Relaxed structures: amorphous Fe30Ni30Co28Zr12

A learned potential made each cell by melting and quenching, and DFT then relaxed it at 0 K.

A cell of the glass, with its volume free (28 Co, 30 Fe, 30 Ni and 12 Zr atoms), relaxed in r2SCAN:
100
Lattice="10.7782 0 0 0 10.7782 0 0 0 10.7782" pbc="T T T"
Co 7.138 7.444 0.043
Zr 8.126 2.792 0.208
Zr 2.675 6.294 0.186
Fe 8.773 9.307 0.216
Co 10.115 0.453 0.254
Fe 4.413 3.882 0.268
Fe 5.634 1.48 0.429
Co 6.309 9.73 0.649
Co 6.374 5.157 0.748
Fe 1.669 10.617 0.811
Fe 0.765 2.269 0.853
Fe 4.886 7.755 1.029
Fe 4.143 10.351 1.178
Fe 9.091 6.901 1.255
Ni 2.109 4.173 1.364
Co 8.059 0.492 1.479
Fe 10.407 4.528 1.666
Ni 2.339 8.435 1.744
Ni 0.577 6.841 1.956
Ni 6.134 3.156 2.053
Co 9.628 2.114 2.292
Ni 8.17 4.54 2.313
Zr 3.381 2.125 2.402
Ni 7.815 8.841 2.357
Zr 10.454 9.338 2.393
Fe 4.408 4.86 2.528
Co 0.816 0.821 2.769
Zr 6.483 6.631 2.96
Ni 5.323 8.993 3.023
Ni 0.983 3.13 3.229
Zr 6.136 0.508 3.272
Ni 3.698 7.171 3.27
Zr 1.845 5.514 3.732
Zr 2.932 9.982 3.685
Co 7.873 2.322 3.824
Ni 8.799 10.759 3.756
Zr 9.43 6.564 4.001
Fe 9.714 3.951 4.132
Ni 1.078 7.969 4.127
Ni 5.331 3.16 4.231
Co 10.182 1.7 4.626
Fe 7.284 4.406 4.576
Ni 7.274 8.838 4.669
Co 3.116 3.574 4.848
Ni 0.525 10.361 4.829
Co 1.765 1.603 4.909
Ni 4.705 5.486 4.952
Ni 9.627 8.757 4.965
Co 5.128 7.812 5.097
Fe 4.077 1.422 5.155
Co 5.198 10.158 5.585
Fe 0.748 3.691 5.679
Ni 7.194 6.5 5.723
Fe 6.459 1.788 5.908
Zr 2.723 7.828 6.092
Ni 2.583 10.56 6.24
Fe 8.794 2.692 6.284
Ni 9.13 5.062 6.276
Fe 0.416 6.293 6.261
Zr 8.519 10.637 6.402
Co 2.709 5.158 6.518
Fe 4.705 3.495 6.829
Ni 6.838 4.388 6.846
Co 0.399 9.137 6.782
Fe 0.341 1.086 6.866
Fe 6.511 8.393 6.927
Fe 9.199 7.712 7.105
Fe 2.418 2.528 7.299
Fe 5.129 6.211 7.315
Ni 4.375 0.964 7.397
Co 4.303 9.228 7.6
Ni 10.763 3.387 7.789
Co 6.359 10.581 7.779
Co 6.747 2.09 8.269
Co 8.443 3.869 8.45
Co 1.473 5.332 8.444
Fe 9.941 5.641 8.412
Ni 7.428 6.378 8.367
Co 3.27 7.136 8.478
Fe 9.284 1.624 8.63
Fe 0.855 7.659 8.597
Co 3.75 4.72 8.664
Zr 2.161 10.399 8.716
Fe 7.786 8.985 8.821
Fe 10.132 9.938 8.806
Co 4.567 2.456 9.145
Fe 6.158 4.283 9.173
Ni 0.757 1.611 9.302
Co 5.545 8.389 9.274
Ni 4.807 10.739 9.626
Co 9.374 7.496 9.653
Ni 7.64 0.392 9.812
Fe 2.136 3.484 9.773
Co 5.179 6.251 9.885
Ni 10.444 3.751 10.073
Ni 3.221 8.792 10.302
Co 8.467 5.318 10.419
Ni 3.074 1.474 10.636
Ni 0.201 5.988 10.557
Co 0.483 8.611 10.734

A cell of the glass, with its volume free (28 Co, 30 Fe, 30 Ni and 12 Zr atoms), relaxed in r2SCAN:
100
Lattice="10.7704 0 0 0 10.7704 0 0 0 10.7704" pbc="T T T"
Ni 5.993 5.162 0.032
Ni 8.16 1.54 0.141
Co 1.166 9.76 0.186
Ni 8.539 4.117 0.406
Ni 5.469 9.335 0.368
Fe 10.567 2.794 0.542
Zr 7.269 7.293 0.711
Ni 4.021 2.324 0.846
Fe 6.294 2.935 0.844
Ni 1.648 1.329 0.942
Ni 10.017 0.461 1.326
Zr 0.653 5.321 1.397
Ni 4.581 7.229 1.427
Zr 10.06 8.444 1.48
Fe 2.094 7.837 1.586
Fe 5.854 0.446 1.796
Co 3.678 9.558 1.94
Co 4.714 4.531 1.956
Ni 8.958 5.933 1.977
Fe 2.478 3.365 2.148
Co 7.964 10.15 2.21
Fe 8.329 2.162 2.323
Co 7.175 4.351 2.504
Co 3.567 0.898 2.746
Co 6.041 8.699 2.656
Co 0.149 2.305 2.755
Fe 3.03 5.882 2.916
Zr 1.115 10.542 2.935
Co 5.344 2.42 2.972
Fe 9.643 4.101 3.256
Ni 5.772 6.214 3.342
Co 8.035 7.696 3.309
Ni 9.463 0.613 3.774
Fe 3.818 8.06 3.844
Fe 10.256 6.633 3.866
Co 1.354 8.14 3.855
Ni 1.138 4.218 3.964
Co 5.178 10.257 4.049
Fe 6.895 1.171 4.206
Ni 2.084 1.995 4.233
Co 9.808 8.983 4.223
Ni 3.688 3.901 4.257
Ni 8.061 5.617 4.345
Co 7.671 9.726 4.521
Fe 6.062 3.854 4.617
Co 8.321 3.043 4.777
Ni 2.751 10.288 4.854
Fe 1.788 6.161 5.022
Fe 6.179 7.895 4.966
Fe 10.67 2.213 5.258
Zr 4.312 1.455 5.539
Co 0.408 10.188 5.618
Ni 8.656 0.729 5.933
Zr 4.236 5.985 5.868
Fe 8.434 7.617 5.891
Ni 0.07 7.738 6.024
Fe 2.213 3.609 6.109
Zr 10.326 4.97 6.116
Co 2.403 8.256 6.06
Fe 4.517 9.12 6.206
Co 1.681 1.104 6.547
Fe 6.839 2.164 6.464
Fe 6.654 10.108 6.532
Zr 7.248 5.164 6.68
Ni 4.92 3.565 6.994
Ni 9.009 2.872 7.086
Co 9.281 9.468 7.083
Ni 6.025 7.517 7.33
Fe 10.35 0.874 7.477
Co 1.553 6.388 7.525
Ni 3.213 10.411 7.628
Co 0.698 3.132 7.923
Co 3.087 2.18 8.018
Ni 9.757 6.864 7.995
Fe 5.288 1.202 8.06
Ni 2.963 4.596 8.133
Fe 3.572 7.594 8.127
Zr 1.019 9.139 8.245
Fe 7.815 0.597 8.391
Ni 5.239 5.444 8.447
Co 7.661 8.688 8.551
Fe 5.446 9.597 8.707
Fe 9.423 4.566 8.764
Zr 7.033 3.297 9.049
Fe 7.552 6.241 9.039
Ni 1.188 1.048 9.225
Co 9.661 2.286 9.308
Co 0.843 5.076 9.353
Co 4.512 3.251 9.538
Ni 5.448 7.405 9.72
Co 9.584 8.417 9.745
Fe 9.893 10.709 9.802
Fe 2.092 3.175 10.132
Zr 3.472 0.296 10.202
Ni 5.985 0.925 10.223
Ni 1.063 7.3 10.168
Co 3.307 8.477 10.361
Zr 3.383 5.736 10.475
Ni 9.661 6.206 10.457
Fe 7.709 9.998 10.584

A cell of the glass, with its volume free (28 Co, 30 Fe, 30 Ni and 12 Zr atoms), relaxed in r2SCAN:
100
Lattice="10.7942 0 0 0 10.7942 0 0 0 10.7942" pbc="T T T"
Ni 9.794 3.092 0.113
Fe 5.999 3.88 0.245
Zr 5.989 10.153 0.244
Ni 10.786 5.318 0.288
Co 2.086 6.564 0.498
Ni 9.515 0.822 0.611
Fe 2.409 9.158 0.608
Ni 6.354 6.213 0.709
Co 3.536 2.846 0.751
Fe 4.252 7.684 0.886
Fe 4.016 5.166 1.005
Co 0.138 7.886 1.051
Fe 3.635 0.515 1.402
Fe 5.758 1.891 1.62
Fe 9.066 9.383 1.557
Ni 1.663 4.203 1.724
Fe 7.865 3.25 1.848
Ni 6.562 8.436 2.042
Zr 8.532 6.514 2.068
Zr 0.878 10.425 2.221
Co 10.485 2.072 2.339
Fe 9.939 4.283 2.262
Fe 7.92 0.61 2.385
Ni 2.038 1.998 2.494
Co 0.503 6.124 2.598
Ni 2.004 7.968 2.713
Co 6.282 4.736 2.78
Co 5.027 6.767 2.828
Fe 3.9 9.287 2.845
Co 2.915 5.831 3.122
Ni 5.696 10.791 3.198
Zr 4.115 3.446 3.435
Ni 10.453 8.266 3.42
Co 6.819 2.3 3.809
Fe 8.172 8.9 3.773
Co 9.772 10.777 3.814
Fe 3.214 0.634 3.962
Co 9.077 2.301 4.036
Ni 8.295 4.551 4.144
Zr 0.831 3.875 4.312
Ni 7.072 6.686 4.32
Fe 5.742 8.623 4.483
Ni 0.974 1.259 4.669
Ni 1.223 6.724 4.782
Co 3.496 7.617 4.828
Co 7.61 0.09 4.867
Co 5.04 5.774 4.969
Zr 1.404 9.356 5.075
Ni 5.091 1.407 5.175
Ni 2.854 5.148 5.439
Zr 9.45 6.727 5.357
Co 6.166 3.749 5.507
Co 4.099 9.937 5.525
Ni 9.684 9.404 5.747
Ni 3.14 2.831 5.777
Ni 9.718 1.175 5.989
Co 7.484 8.513 6.215
Fe 7.251 1.808 6.449
Fe 2.684 0.729 6.6
Zr 9.063 3.718 6.579
Co 6.08 10.422 6.565
Fe 0.715 5.202 6.668
Co 7.117 5.611 6.659
Co 0.8 2.494 6.83
Fe 4.69 4.797 7.099
Zr 5.117 7.662 7.121
Ni 0.457 7.827 7.092
Fe 2.61 6.774 7.152
Ni 2.57 9.18 7.347
Co 8.357 10.631 7.325
Fe 4.836 2.186 7.379
Co 2.483 4.202 7.773
Ni 9.631 5.957 7.834
Zr 0.275 10.75 7.891
Fe 9.274 8.616 8.119
Co 4.383 10.696 8.162
Co 6.621 3.344 8.329
Co 7.619 7.085 8.395
Co 6.766 9.308 8.507
Ni 6.638 0.907 8.634
Ni 9.063 1.978 8.617
Ni 2.686 2.03 8.653
Fe 0.124 3.736 8.794
Co 1.029 5.99 8.873
Ni 5.926 5.531 9.031
Fe 4.288 3.802 9.342
Ni 1.399 8.279 9.333
Fe 3.577 6.197 9.357
Fe 3.755 8.676 9.375
Ni 2.372 10.584 9.502
Ni 8.491 10.467 9.704
Zr 8.352 4.879 9.834
Ni 5.71 7.678 9.824
Co 9.999 7.192 9.857
Fe 4.827 1.603 10.026
Fe 2.077 4.302 10.197
Fe 10.627 9.697 10.414
Fe 7.505 1.965 10.53
Fe 7.985 8.145 10.527
Zr 1.153 1.733 10.698

A cell of the glass, with its volume free (28 Co, 30 Fe, 30 Ni and 12 Zr atoms), relaxed in r2SCAN:
100
Lattice="10.7817 0 0 0 10.7817 0 0 0 10.7817" pbc="T T T"
Ni 9.35 3.2 0.019
Co 7.562 1.49 0.231
Ni 7.133 7.541 0.384
Co 4.822 8.307 0.53
Fe 9.925 0.919 0.658
Fe 4.482 4.171 0.662
Co 10.588 9.329 0.71
Co 0.942 2.359 0.839
Fe 0.986 6.547 0.789
Fe 8.238 10.058 0.833
Ni 5.792 0.046 0.857
Co 3.406 6.489 1.055
Co 2.182 8.607 1.171
Fe 3.342 1.755 1.336
Co 5.829 2.475 1.61
Ni 2.247 4.301 1.568
Fe 5.772 6.253 1.781
Ni 3.773 10.185 1.844
Co 8.044 3.149 1.907
Ni 10.491 4.223 2.032
Ni 9.046 7.839 1.973
Ni 1.241 0.114 2.086
Co 8.045 5.483 2.098
Co 7.642 0.907 2.649
Zr 6.672 8.995 2.571
Ni 9.974 2.013 2.781
Co 0.426 8.569 2.799
Ni 9.671 10.371 2.755
Co 3.959 5.376 3.022
Fe 4.227 7.916 2.955
Fe 5.319 0.808 3.099
Fe 1.47 2.442 3.086
Fe 4.017 3.044 3.243
Ni 6.195 4.325 3.172
Fe 2.113 6.85 3.195
Ni 3.012 0.832 3.706
Fe 2.444 9.385 3.679
Zr 10.35 6.127 3.788
Ni 7.758 6.696 3.937
Co 8.673 4.015 3.983
Ni 1.942 4.5 4.011
Co 0.585 0.365 4.495
Fe 6.772 2.418 4.48
Ni 5.451 6.212 4.518
Fe 4.651 9.962 4.664
Fe 9.118 1.18 4.768
Zr 8.965 8.948 4.803
Fe 0.009 3.34 4.895
Co 6.209 8.26 4.875
Ni 6.928 10.725 4.905
Ni 1.026 8.286 5.069
Ni 4.642 1.644 5.318
Co 2.084 2.22 5.492
Fe 7.055 4.849 5.53
Zr 4.039 4.398 5.679
Zr 3.625 7.861 5.835
Ni 1.391 5.864 5.895
Fe 2.767 10.759 5.998
Ni 8.42 2.93 6.262
Fe 9.586 5.005 6.358
Co 7.81 6.905 6.41
Ni 10.221 7.267 6.389
Fe 8.431 0.192 6.919
Fe 6.446 9.088 6.868
Co 6.312 1.062 6.965
Fe 10.426 1.871 7.025
Zr 0.299 9.969 6.976
Co 6.052 3.332 7.063
Ni 5.548 6.237 7.134
Ni 3.818 2.27 7.427
Co 1.518 7.657 7.423
Zr 1.585 3.871 7.616
Co 4.608 10.539 7.556
Ni 8.814 8.801 7.689
Ni 1.851 1.152 7.91
Fe 3.257 6.193 7.927
Fe 7.391 4.96 8.212
Ni 2.63 9.535 8.168
Ni 9.246 6.561 8.345
Co 9.818 4.11 8.469
Co 4.718 8.216 8.503
Zr 8.071 2.228 8.733
Fe 4.551 4.259 8.663
Ni 7.044 7.383 8.732
Fe 0.713 6.08 8.863
Zr 6.796 9.971 9.339
Fe 9.687 10.707 9.268
Co 0.17 2.114 9.358
Fe 0.511 8.444 9.462
Zr 5.045 1.806 9.73
Co 2.762 7.738 9.806
Ni 2.661 2.82 9.87
Fe 5.211 6.298 9.924
Co 2.761 5.246 10.018
Fe 8.966 8.374 10.037
Co 4.162 10.039 10.014
Zr 1.765 0.09 10.263
Co 0.651 4.326 10.432
Ni 6.806 4.018 10.579
Zr 9.114 5.726 10.695
